Computed properties of Na4SrAs2 (R-3m)

Na4SrAs2 was derived from Li4SrAs2 (R-3m; itself a constructed crystal) by replacing Li by Na.

We optimised the atoms and lattice with plane-wave r2SCAN in VASP, keeping the symmetry. For comparison we relaxed it with PBEsol (VASP), the machine-learned potential PET-MAD-S 1.6 and mBEEF (VASP).

Computing times, on virtual CPUs of a shared Intel Xeon server
Method | k-points | One run
r2SCAN (VASP) | 9×9×9 | 4.4 min on 2 CPUs
PBEsol (VASP) | 9×9×9 | 3.1 min on 1 CPU
mBEEF (VASP) | 9×9×9 | 5.4 min on 4 CPUs
DD-r2SCANH (VASP) | 5×5×5 | 7.6 min on 16 CPUs
HSE06 (VASP) | 5×5×5 | 11 min on 16 CPUs
PET-MAD-S 1.6 | n/a | under 1 s on 1 CPU
One run is the wall time to compute the 7-atom cell from scratch, at fixed geometry with those k-points, plus any analysis of its bands, orbitals and charges, which differs between methods. One run of DD-r2SCANH (VASP) leaves out the run for its permittivity.

A machine-learned potential finds that this structure, once disturbed, distorts and gains at least 16 meV per atom. mBEEF is a meta-GGA that was fitted to molecules, solids and adsorption together. mBEEF typically makes a semiconductor's gap 0.5 eV too narrow.

The crystal is trigonal, R-3m (No. 166, hexagonal axes), with a = 4.946 Å, c = 25.174 Å. Its sites are Na 6c (0, 0, 0.1381), 6c (0, 0, 0.4105); As 6c (0, 0, 0.2574); Sr 3a (0, 0, 0).

Property | r2SCAN | PBEsol | PET-MAD-S 1.6 | mBEEF
Band gap (eV) | 1.04 | 0.43 | n/a | 1.24
Formation energy (eV/atom) | −0.743 | −0.565 | −0.743 | −0.692
Volume per atom (Å³) | 25.39 | 25.15 | 25.39 | 25.23
Bulk modulus (GPa) | n/a | n/a | 29 | n/a
Harmonic-mean electron mass (m_e) | 0.118 | 0.062 | n/a | 0.136
Harmonic-mean hole mass (m_e) | 0.62 | 0.55 | n/a | n/a

In r2SCAN the gap is nearly direct; the valence edge is mainly As p; the conduction edge is mainly As s and Na s.

At 0 K, PET-MAD-S 1.6 finds it unstable, with imaginary vibration in a supercell of 56 atoms (down to 33i cm⁻¹).